Relaxed structures from a DFT study of interstitial H at the basal ⟨a⟩ edge dislocation in Ru (P63/mmc)

They can include metastable forms and reference structures, such as a clean host or a free molecule. Learned potentials proposed many of the starting structures, and made any amorphous part.

The defect in the dipole's cell (HRu744), relaxed in PBEsol with the first 498 atoms held:
745
Lattice="41.8698 0 0 0.0729 25.5336 2.3305 0 0 9.3219" pbc="T T T"
Ru 9.901 5.577 0.554
Ru 4.471 1.298 0.74
Ru 15.733 1.311 0.733
Ru 7.262 1.406 0.698
Ru 10.095 1.443 0.69
Ru 12.938 1.419 0.696
Ru 4.173 5.471 0.749
Ru 16.022 5.474 0.738
Ru 7.103 5.578 0.681
Ru 13.245 5.621 0.669
Ru 21.319 1.009 0.784
Ru 40.768 1.008 0.784
Ru 1.676 1.15 0.764
Ru 18.534 1.159 0.763
Ru 29.698 4.915 0.788
Ru 32.416 4.92 0.789
Ru 26.981 4.971 0.786
Ru 35.134 4.976 0.785
Ru 24.264 5.072 0.781
Ru 37.849 5.077 0.781
Ru 21.541 5.201 0.775
Ru 40.57 5.202 0.775
Ru 1.43 5.335 0.768
Ru 18.815 5.339 0.767
Ru 8.628 3.496 1.405
Ru 11.547 3.532 1.365
Ru 0.19 3.17 1.537
Ru 20.036 3.173 1.536
Ru 2.963 3.311 1.514
Ru 17.249 3.324 1.504
Ru 5.788 3.47 1.456
Ru 14.428 3.473 1.461
Ru 31.063 7.032 1.546
Ru 25.691 7.139 1.548
Ru 28.376 7.061 1.546
Ru 33.751 7.065 1.547
Ru 36.436 7.144 1.549
Ru 23.187 11.537 1.545
Ru 38.963 11.541 1.546
Ru 22.799 3.031 1.552
Ru 39.3 3.033 1.553
Ru 23.013 7.254 1.551
Ru 39.115 7.257 1.551
Ru 20.35 7.39 1.56
Ru 41.782 7.389 1.557
Ru 2.553 7.53 1.575
Ru 17.712 7.539 1.58
Ru 5.15 7.698 1.622
Ru 15.136 7.723 1.636
Ru 20.576 11.691 1.563
Ru 41.578 11.687 1.561
Ru 2.316 11.837 1.58
Ru 17.971 11.848 1.583
Ru 4.92 11.984 1.602
Ru 15.368 11.998 1.605
Ru 7.533 12.089 1.621
Ru 10.146 12.115 1.636
Ru 12.755 12.094 1.623
Ru 20.738 16.004 1.55
Ru 41.43 16 1.55
Ru 2.19 16.139 1.56
Ru 18.112 16.15 1.561
Ru 4.835 16.262 1.568
Ru 7.493 16.35 1.574
Ru 15.468 16.273 1.569
Ru 10.153 16.38 1.577
Ru 12.812 16.356 1.575
Ru 7.663 7.888 1.708
Ru 12.62 7.874 1.74
Ru 10.159 7.818 1.769
Ru 11.422 5.6 2.842
Ru 8.68 5.588 2.918
Ru 8.665 1.425 3.028
Ru 11.523 1.447 3.008
Ru 14.332 1.374 3.049
Ru 5.598 5.536 3.048
Ru 22.711 0.936 3.125
Ru 39.378 0.937 3.123
Ru 0.287 1.079 3.105
Ru 19.927 1.083 3.104
Ru 3.072 1.224 3.084
Ru 17.135 1.235 3.081
Ru 5.876 1.366 3.051
Ru 28.34 4.937 3.118
Ru 31.057 4.91 3.119
Ru 33.775 4.941 3.117
Ru 25.622 5.018 3.114
Ru 36.492 5.023 3.114
Ru 22.904 5.135 3.109
Ru 39.209 5.138 3.109
Ru 0.062 5.268 3.103
Ru 20.179 5.269 3.102
Ru 2.804 5.402 3.094
Ru 17.424 5.408 3.087
Ru 14.637 5.551 3.055
Ru 28.409 9.181 3.082
Ru 25.753 9.265 3.088
Ru 36.386 9.271 3.089
Ru 23.11 9.389 3.096
Ru 39.031 9.393 3.096
Ru 20.483 9.535 3.108
Ru 41.662 9.532 3.106
Ru 2.405 9.682 3.123
Ru 17.877 9.694 3.126
Ru 20.646 13.848 3.094
Ru 41.514 13.845 3.095
Ru 2.259 13.991 3.11
Ru 18.035 14.002 3.112
Ru 4.883 14.128 3.126
Ru 15.413 14.139 3.127
Ru 7.516 14.218 3.138
Ru 12.781 14.225 3.141
Ru 10.149 14.255 3.145
Ru 2.106 18.274 3.105
Ru 18.208 18.285 3.106
Ru 4.784 18.389 3.108
Ru 15.529 18.399 3.109
Ru 7.47 18.469 3.11
Ru 10.157 18.503 3.111
Ru 12.845 18.476 3.11
Ru 1.918 22.499 3.104
Ru 18.419 22.509 3.104
Ru 4.67 22.621 3.091
Ru 15.664 22.633 3.09
Ru 7.418 22.709 3.08
Ru 10.166 22.745 3.076
Ru 12.916 22.717 3.08
Ru 4.992 9.849 3.151
Ru 15.295 9.866 3.158
Ru 7.577 9.971 3.202
Ru 10.145 9.992 3.228
Ru 12.716 9.982 3.209
Ru 10.095 3.496 3.707
Ru 12.965 3.523 3.729
Ru 4.374 3.387 3.818
Ru 15.847 3.402 3.819
Ru 7.219 3.535 3.766
Ru 6.004 24.78 3.836
Ru 14.339 24.794 3.835
Ru 8.776 24.852 3.818
Ru 11.563 24.857 3.816
Ru 24.178 2.965 3.89
Ru 37.924 2.969 3.89
Ru 21.42 3.101 3.875
Ru 40.679 3.101 3.876
Ru 1.574 3.241 3.858
Ru 18.645 3.248 3.851
Ru 29.719 7.038 3.877
Ru 32.407 7.041 3.877
Ru 27.032 7.095 3.877
Ru 35.094 7.098 3.878
Ru 24.351 7.192 3.88
Ru 37.776 7.198 3.88
Ru 21.679 7.32 3.885
Ru 40.451 7.322 3.884
Ru 1.236 7.458 3.894
Ru 19.028 7.463 3.896
Ru 3.858 7.61 3.922
Ru 16.419 7.627 3.931
Ru 21.881 11.614 3.884
Ru 40.271 11.614 3.884
Ru 1.012 11.762 3.901
Ru 19.273 11.769 3.903
Ru 3.618 11.914 3.922
Ru 16.671 11.926 3.925
Ru 6.225 12.043 3.942
Ru 14.065 12.057 3.946
Ru 0.873 16.07 3.886
Ru 19.427 16.079 3.886
Ru 3.511 16.205 3.895
Ru 16.792 16.215 3.895
Ru 6.163 16.311 3.901
Ru 14.141 16.321 3.902
Ru 8.823 16.374 3.906
Ru 11.482 16.376 3.906
Ru 0.649 20.329 3.881
Ru 19.677 20.339 3.882
Ru 3.369 20.455 3.876
Ru 16.955 20.466 3.876
Ru 6.086 20.557 3.871
Ru 8.803 20.618 3.868
Ru 11.521 20.618 3.868
Ru 14.239 20.567 3.871
Ru 0.451 24.524 3.873
Ru 19.899 24.53 3.872
Ru 3.228 24.663 3.855
Ru 17.116 24.674 3.852
Ru 6.408 7.809 3.983
Ru 13.884 7.835 4.021
Ru 8.841 12.116 3.961
Ru 11.449 12.112 3.962
Ru 8.9 7.882 4.086
Ru 11.399 7.853 4.086
Ru 10.269 5.571 5.209
Ru 13.051 5.58 5.301
Ru 21.319 1.009 5.445
Ru 40.768 1.008 5.445
Ru 1.677 1.151 5.426
Ru 18.533 1.158 5.423
Ru 4.471 1.296 5.399
Ru 15.732 1.314 5.398
Ru 7.263 1.408 5.362
Ru 10.099 1.441 5.35
Ru 12.938 1.415 5.354
Ru 29.699 4.918 5.45
Ru 32.417 4.917 5.449
Ru 26.981 4.971 5.446
Ru 35.133 4.976 5.447
Ru 24.264 5.072 5.442
Ru 37.85 5.078 5.442
Ru 21.542 5.2 5.436
Ru 40.57 5.203 5.437
Ru 1.424 5.335 5.429
Ru 18.805 5.34 5.428
Ru 4.2 5.466 5.408
Ru 16.055 5.485 5.403
Ru 6.974 5.611 5.356
Ru 27.08 9.217 5.416
Ru 35.058 9.222 5.416
Ru 24.429 9.324 5.422
Ru 37.711 9.328 5.423
Ru 21.794 9.461 5.431
Ru 40.349 9.462 5.431
Ru 1.101 9.605 5.444
Ru 19.177 9.613 5.447
Ru 21.949 13.77 5.415
Ru 40.21 13.77 5.416
Ru 0.951 13.918 5.433
Ru 19.341 13.926 5.434
Ru 3.57 14.062 5.449
Ru 0.77 18.21 5.434
Ru 19.542 18.219 5.433
Ru 3.444 18.335 5.437
Ru 16.87 18.346 5.438
Ru 6.126 18.435 5.439
Ru 14.188 18.442 5.44
Ru 8.813 18.493 5.441
Ru 11.502 18.498 5.441
Ru 0.54 22.431 5.442
Ru 19.799 22.439 5.442
Ru 3.295 22.563 5.428
Ru 17.041 22.574 5.428
Ru 6.044 22.671 5.416
Ru 8.793 22.734 5.408
Ru 11.54 22.739 5.406
Ru 14.29 22.681 5.415
Ru 3.703 9.761 5.466
Ru 16.585 9.782 5.469
Ru 6.28 9.925 5.505
Ru 14.003 9.938 5.516
Ru 16.725 14.076 5.45
Ru 6.198 14.183 5.463
Ru 8.833 14.246 5.474
Ru 14.098 14.19 5.466
Ru 11.465 14.251 5.474
Ru 8.864 9.995 5.552
Ru 11.425 9.997 5.553
Ru 8.654 3.524 6.037
Ru 5.778 3.46 6.131
Ru 11.563 3.492 6.06
Ru 14.411 3.491 6.104
Ru 10.173 24.868 6.145
Ru 22.8 3.03 6.213
Ru 39.301 3.033 6.214
Ru 0.189 3.17 6.199
Ru 20.034 3.174 6.195
Ru 2.968 3.313 6.171
Ru 17.253 3.323 6.17
Ru 31.063 7.032 6.207
Ru 25.691 7.139 6.209
Ru 28.375 7.061 6.207
Ru 33.75 7.065 6.208
Ru 36.436 7.144 6.209
Ru 23.013 7.254 6.212
Ru 39.115 7.258 6.212
Ru 20.35 7.39 6.219
Ru 41.782 7.389 6.219
Ru 2.556 7.528 6.234
Ru 17.717 7.541 6.242
Ru 23.187 11.538 6.206
Ru 38.963 11.541 6.207
Ru 20.576 11.691 6.224
Ru 41.578 11.687 6.222
Ru 2.316 11.837 6.241
Ru 17.971 11.849 6.244
Ru 20.739 16.005 6.21
Ru 41.43 15.999 6.211
Ru 2.19 16.139 6.221
Ru 18.112 16.15 6.222
Ru 4.835 16.262 6.229
Ru 7.493 16.349 6.235
Ru 15.468 16.273 6.23
Ru 10.152 16.38 6.238
Ru 12.812 16.356 6.235
Ru 2.01 20.394 6.209
Ru 18.316 20.404 6.209
Ru 4.727 20.509 6.204
Ru 15.597 20.52 6.204
Ru 7.445 20.594 6.2
Ru 10.162 20.626 6.198
Ru 12.879 20.6 6.2
Ru 21.291 24.456 6.213
Ru 40.931 24.453 6.213
Ru 1.84 24.595 6.194
Ru 18.507 24.604 6.193
Ru 4.617 24.726 6.174
Ru 15.727 24.736 6.174
Ru 7.388 24.823 6.159
Ru 12.949 24.831 6.153
Ru 5.148 7.696 6.282
Ru 15.139 7.734 6.302
Ru 4.92 11.984 6.263
Ru 15.369 11.998 6.266
Ru 7.533 12.088 6.28
Ru 10.145 12.115 6.297
Ru 12.755 12.094 6.286
Ru 10.139 7.82 6.431
Ru 7.669 7.877 6.381
Ru 12.633 7.89 6.387
Ru 8.727 5.606 7.514
Ru 11.46 5.591 7.553
Ru 3.073 1.223 7.745
Ru 17.135 1.237 7.741
Ru 5.872 1.363 7.715
Ru 8.673 1.441 7.674
Ru 11.529 1.432 7.689
Ru 14.325 1.382 7.705
Ru 5.578 5.539 7.727
Ru 14.614 5.551 7.693
Ru 28.409 9.181 7.743
Ru 25.753 9.266 7.749
Ru 7.418 22.709 7.742
Ru 10.167 22.744 7.737
Ru 12.915 22.716 7.74
Ru 22.712 0.935 7.785
Ru 39.378 0.937 7.785
Ru 0.286 1.079 7.766
Ru 19.926 1.083 7.765
Ru 28.34 4.937 7.779
Ru 31.057 4.91 7.78
Ru 33.775 4.941 7.779
Ru 25.622 5.018 7.775
Ru 36.492 5.023 7.775
Ru 22.904 5.135 7.77
Ru 39.209 5.138 7.77
Ru 0.06 5.268 7.764
Ru 20.178 5.269 7.763
Ru 2.807 5.401 7.752
Ru 17.427 5.41 7.752
Ru 36.386 9.271 7.75
Ru 23.109 9.389 7.757
Ru 39.031 9.393 7.757
Ru 20.483 9.535 7.768
Ru 41.662 9.532 7.768
Ru 2.405 9.682 7.783
Ru 17.878 9.694 7.788
Ru 4.992 9.846 7.812
Ru 15.296 9.871 7.82
Ru 20.646 13.849 7.755
Ru 41.515 13.844 7.756
Ru 2.259 13.991 7.771
Ru 18.035 14.002 7.772
Ru 4.883 14.127 7.786
Ru 15.413 14.14 7.789
Ru 7.516 14.219 7.8
Ru 12.781 14.225 7.801
Ru 10.149 14.255 7.806
Ru 2.105 18.275 7.767
Ru 18.207 18.285 7.767
Ru 4.785 18.389 7.769
Ru 15.53 18.399 7.77
Ru 7.469 18.47 7.771
Ru 10.158 18.503 7.772
Ru 12.845 18.476 7.771
Ru 1.919 22.499 7.765
Ru 18.419 22.508 7.765
Ru 4.671 22.622 7.751
Ru 15.664 22.633 7.752
Ru 7.572 9.978 7.861
Ru 10.147 9.992 7.889
Ru 12.711 9.979 7.872
Ru 7.233 3.523 8.403
Ru 10.09 3.501 8.373
Ru 12.978 3.547 8.415
Ru 21.419 3.101 8.536
Ru 40.678 3.101 8.538
Ru 1.576 3.241 8.517
Ru 18.647 3.249 8.515
Ru 4.365 3.387 8.488
Ru 15.836 3.402 8.469
Ru 29.719 7.039 8.538
Ru 32.407 7.04 8.538
Ru 27.032 7.094 8.539
Ru 35.094 7.1 8.539
Ru 24.351 7.193 8.541
Ru 37.776 7.197 8.541
Ru 21.679 7.32 8.545
Ru 40.451 7.322 8.545
Ru 21.881 11.613 8.545
Ru 40.271 11.614 8.545
Ru 0.873 16.071 8.547
Ru 19.428 16.078 8.547
Ru 0.649 20.33 8.542
Ru 19.678 20.338 8.543
Ru 3.37 20.455 8.537
Ru 16.956 20.466 8.537
Ru 6.086 20.557 8.532
Ru 8.803 20.615 8.529
Ru 11.521 20.622 8.529
Ru 14.238 20.566 8.532
Ru 0.45 24.524 8.534
Ru 19.899 24.531 8.533
Ru 3.229 24.663 8.515
Ru 17.116 24.675 8.513
Ru 6.003 24.781 8.498
Ru 8.778 24.85 8.479
Ru 14.338 24.793 8.495
Ru 11.565 24.858 8.479
Ru 24.178 2.964 8.551
Ru 37.923 2.969 8.551
Ru 1.237 7.458 8.554
Ru 19.03 7.463 8.559
Ru 3.858 7.607 8.583
Ru 16.42 7.631 8.595
Ru 1.012 11.762 8.562
Ru 19.273 11.769 8.564
Ru 3.618 11.912 8.583
Ru 16.671 11.928 8.587
Ru 6.224 12.047 8.604
Ru 8.841 12.112 8.62
Ru 11.449 12.118 8.625
Ru 14.064 12.053 8.607
Ru 3.511 16.204 8.556
Ru 16.792 16.216 8.557
Ru 6.163 16.312 8.562
Ru 14.141 16.32 8.564
Ru 8.823 16.373 8.567
Ru 11.483 16.377 8.567
Ru 6.411 7.811 8.66
Ru 13.888 7.837 8.66
Ru 8.905 7.877 8.739
Ru 11.405 7.865 8.753
Ru 27.08 9.218 10.076
Ru 35.058 9.221 10.077
Ru 24.429 9.323 10.083
Ru 37.71 9.328 10.084
Ru 21.794 9.461 10.093
Ru 40.349 9.461 10.092
Ru 1.102 9.605 10.105
Ru 19.177 9.613 10.107
Ru 3.701 9.763 10.126
Ru 16.581 9.779 10.133
Ru 21.949 13.771 10.076
Ru 40.21 13.77 10.077
Ru 0.951 13.918 10.094
Ru 19.341 13.926 10.095
Ru 3.57 14.063 10.11
Ru 16.725 14.075 10.112
Ru 6.198 14.181 10.124
Ru 8.833 14.248 10.134
Ru 11.465 14.249 10.136
Ru 14.098 14.192 10.126
Ru 0.77 18.21 10.094
Ru 19.542 18.219 10.095
Ru 3.444 18.335 10.098
Ru 16.87 18.346 10.099
Ru 6.126 18.434 10.101
Ru 14.188 18.444 10.101
Ru 8.813 18.495 10.102
Ru 11.502 18.497 10.102
Ru 0.54 22.431 10.102
Ru 19.8 22.439 10.104
Ru 3.295 22.563 10.089
Ru 17.041 22.575 10.089
Ru 6.044 22.671 10.077
Ru 8.793 22.735 10.068
Ru 11.541 22.739 10.069
Ru 14.289 22.68 10.076
Ru 6.283 9.923 10.167
Ru 14.004 9.938 10.177
Ru 8.863 10.001 10.21
Ru 11.424 9.991 10.218
Ru 4.617 24.724 10.837
Ru 15.725 24.739 10.833
Ru 7.392 24.823 10.816
Ru 12.953 24.833 10.817
Ru 10.167 24.869 10.807
Ru 2.01 20.394 10.87
Ru 18.316 20.404 10.87
Ru 4.728 20.509 10.865
Ru 15.597 20.52 10.865
Ru 7.445 20.593 10.861
Ru 10.162 20.626 10.859
Ru 12.88 20.6 10.861
Ru 21.292 24.456 10.874
Ru 40.932 24.453 10.874
Ru 1.84 24.595 10.855
Ru 18.506 24.604 10.854
Ru 26.882 0.745 0.821
Ru 29.654 0.667 0.829
Ru 32.44 0.673 0.829
Ru 35.212 0.751 0.818
Ru 24.1 0.868 0.802
Ru 37.991 0.872 0.8
Ru 31.077 15.524 1.436
Ru 28.439 11.306 1.52
Ru 31.072 11.274 1.515
Ru 33.707 11.307 1.521
Ru 25.808 11.399 1.531
Ru 36.339 11.406 1.532
Ru 28.51 15.554 1.461
Ru 33.652 15.551 1.469
Ru 25.931 15.677 1.505
Ru 36.226 15.694 1.509
Ru 23.345 15.848 1.535
Ru 38.817 15.851 1.537
Ru 28.306 2.818 1.575
Ru 31.051 2.786 1.577
Ru 33.798 2.822 1.573
Ru 25.555 2.906 1.564
Ru 36.547 2.911 1.565
H 31.115 19.536 2.279
Ru 31.087 17.619 2.915
Ru 28.465 13.437 3.04
Ru 31.078 13.4 3.029
Ru 33.691 13.441 3.043
Ru 28.587 17.631 2.978
Ru 33.566 17.646 2.984
Ru 26.086 17.812 3.027
Ru 36.078 17.838 3.039
Ru 25.49 0.804 3.14
Ru 36.601 0.808 3.139
Ru 31.069 9.151 3.082
Ru 33.729 9.184 3.085
Ru 25.852 13.539 3.055
Ru 36.303 13.546 3.056
Ru 23.251 13.693 3.076
Ru 38.906 13.696 3.078
Ru 23.502 18 3.081
Ru 38.671 18.005 3.086
Ru 20.87 18.148 3.1
Ru 41.31 18.142 3.1
Ru 23.953 22.22 3.141
Ru 38.261 22.222 3.141
Ru 21.18 22.367 3.121
Ru 41.033 22.363 3.118
Ru 28.272 0.7 3.158
Ru 31.045 0.658 3.161
Ru 33.828 0.706 3.151
Ru 29.633 22.004 3.226
Ru 32.59 21.961 3.249
Ru 26.791 22.063 3.21
Ru 35.449 22.084 3.184
Ru 29.756 11.281 3.849
Ru 32.39 11.285 3.849
Ru 29.796 15.524 3.781
Ru 32.362 15.527 3.783
Ru 27.216 15.593 3.816
Ru 34.946 15.601 3.823
Ru 29.68 2.794 3.908
Ru 32.424 2.797 3.906
Ru 26.931 2.856 3.899
Ru 35.172 2.862 3.898
Ru 27.122 11.347 3.856
Ru 35.025 11.35 3.858
Ru 24.496 11.465 3.869
Ru 37.653 11.471 3.87
Ru 24.638 15.762 3.855
Ru 37.52 15.774 3.856
Ru 22.045 15.927 3.874
Ru 40.121 15.926 3.876
Ru 25.145 20.057 3.907
Ru 37.035 20.069 3.903
Ru 22.406 20.201 3.891
Ru 39.802 20.198 3.889
Ru 31.119 24.079 3.943
Ru 33.944 24.107 3.946
Ru 25.478 24.231 3.915
Ru 36.753 24.241 3.914
Ru 22.682 24.383 3.893
Ru 39.543 24.383 3.891
Ru 34.27 19.922 3.979
Ru 28.116 19.954 4.02
Ru 28.289 24.107 3.954
Ru 30.929 19.927 4.116
Ru 32.325 17.641 5.249
Ru 27.344 17.705 5.309
Ru 29.833 17.658 5.252
Ru 34.817 17.724 5.339
Ru 29.738 9.159 5.413
Ru 32.399 9.16 5.413
Ru 29.771 13.418 5.365
Ru 32.382 13.414 5.365
Ru 27.156 13.478 5.38
Ru 34.998 13.489 5.382
Ru 24.551 13.615 5.397
Ru 37.605 13.619 5.398
Ru 24.804 17.919 5.395
Ru 37.367 17.925 5.4
Ru 22.193 18.077 5.425
Ru 39.986 18.075 5.425
Ru 26.878 0.746 5.476
Ru 29.662 0.673 5.494
Ru 32.435 0.674 5.491
Ru 35.216 0.755 5.474
Ru 24.101 0.867 5.463
Ru 37.992 0.872 5.461
Ru 34.01 21.992 5.548
Ru 25.353 22.144 5.488
Ru 36.861 22.152 5.489
Ru 22.567 22.293 5.464
Ru 39.649 22.292 5.459
Ru 28.238 22.007 5.583
Ru 31.117 22.032 5.573
Ru 28.505 15.546 6.124
Ru 31.079 15.531 6.105
Ru 33.648 15.558 6.129
Ru 28.305 2.818 6.234
Ru 31.053 2.786 6.239
Ru 33.798 2.823 6.235
Ru 25.555 2.906 6.226
Ru 36.548 2.912 6.225
Ru 28.439 11.309 6.181
Ru 31.072 11.274 6.178
Ru 33.707 11.313 6.182
Ru 25.807 11.399 6.193
Ru 36.34 11.404 6.195
Ru 25.926 15.675 6.171
Ru 36.233 15.684 6.175
Ru 23.346 15.847 6.196
Ru 38.818 15.851 6.197
Ru 23.786 20.132 6.229
Ru 38.419 20.132 6.223
Ru 21.034 20.269 6.216
Ru 41.163 20.264 6.216
Ru 24.079 24.309 6.234
Ru 38.15 24.313 6.232
Ru 26.526 19.979 6.254
Ru 35.677 19.988 6.262
Ru 29.699 24.077 6.3
Ru 32.545 24.099 6.276
Ru 26.88 24.165 6.257
Ru 35.349 24.168 6.255
Ru 32.495 19.95 6.375
Ru 29.788 19.933 6.456
Ru 33.56 17.648 7.613
Ru 28.603 17.66 7.588
Ru 31.061 17.693 7.577
Ru 31.068 9.153 7.743
Ru 33.729 9.183 7.746
Ru 28.464 13.437 7.702
Ru 31.076 13.414 7.693
Ru 33.691 13.438 7.703
Ru 25.854 13.544 7.719
Ru 36.3 13.552 7.721
Ru 23.251 13.692 7.737
Ru 38.906 13.695 7.739
Ru 26.088 17.826 7.705
Ru 36.073 17.84 7.714
Ru 23.508 18.001 7.744
Ru 38.669 18.002 7.746
Ru 28.266 0.699 7.815
Ru 31.051 0.659 7.826
Ru 33.824 0.707 7.817
Ru 25.491 0.803 7.803
Ru 36.604 0.812 7.799
Ru 20.87 18.148 7.759
Ru 41.31 18.142 7.761
Ru 26.764 22.07 7.835
Ru 35.451 22.069 7.841
Ru 23.961 22.219 7.81
Ru 38.26 22.225 7.801
Ru 21.178 22.367 7.78
Ru 41.032 22.362 7.779
Ru 29.671 21.993 7.945
Ru 32.591 22.036 7.899
Ru 29.793 15.536 8.435
Ru 32.363 15.531 8.443
Ru 27.122 11.346 8.517
Ru 29.756 11.284 8.507
Ru 32.389 11.285 8.508
Ru 35.025 11.353 8.518
Ru 24.496 11.466 8.53
Ru 37.652 11.472 8.531
Ru 27.218 15.607 8.48
Ru 34.937 15.62 8.487
Ru 24.641 15.765 8.514
Ru 37.521 15.772 8.519
Ru 22.045 15.927 8.535
Ru 40.12 15.926 8.536
Ru 39.794 20.197 8.549
Ru 29.678 2.793 8.567
Ru 32.425 2.796 8.568
Ru 26.931 2.856 8.561
Ru 35.173 2.861 8.561
Ru 27.939 19.926 8.626
Ru 34.134 19.973 8.61
Ru 25.177 20.068 8.578
Ru 37.059 20.065 8.57
Ru 22.398 20.2 8.551
Ru 28.278 24.121 8.6
Ru 31.121 24.06 8.637
Ru 33.96 24.136 8.599
Ru 25.478 24.236 8.577
Ru 36.753 24.242 8.57
Ru 22.681 24.382 8.552
Ru 39.544 24.384 8.552
Ru 31.334 19.94 8.737
Ru 29.851 17.656 9.895
Ru 32.289 17.652 9.906
Ru 29.771 13.412 10.023
Ru 32.383 13.417 10.027
Ru 27.158 13.483 10.04
Ru 34.998 13.486 10.041
Ru 27.349 17.724 10.003
Ru 34.799 17.751 9.998
Ru 29.738 9.159 10.073
Ru 32.398 9.161 10.074
Ru 24.552 13.614 10.057
Ru 37.603 13.623 10.06
Ru 24.809 17.918 10.053
Ru 37.36 17.931 10.061
Ru 22.192 18.076 10.083
Ru 39.984 18.073 10.086
Ru 36.867 22.152 10.148
Ru 22.562 22.294 10.12
Ru 39.65 22.294 10.119
Ru 28.18 22.024 10.188
Ru 34.038 22.045 10.2
Ru 25.364 22.145 10.164
Ru 31.131 21.966 10.275
Ru 26.592 20.006 10.939
Ru 35.643 20.012 10.907
Ru 23.765 20.13 10.887
Ru 38.437 20.132 10.888
Ru 21.037 20.269 10.878
Ru 41.161 20.263 10.876
Ru 29.69 24.085 10.938
Ru 26.879 24.167 10.928
Ru 35.358 24.181 10.919
Ru 24.076 24.307 10.894
Ru 38.151 24.313 10.892
Ru 29.344 19.908 11.022
Ru 32.893 19.892 11.017
Ru 32.543 24.074 10.953
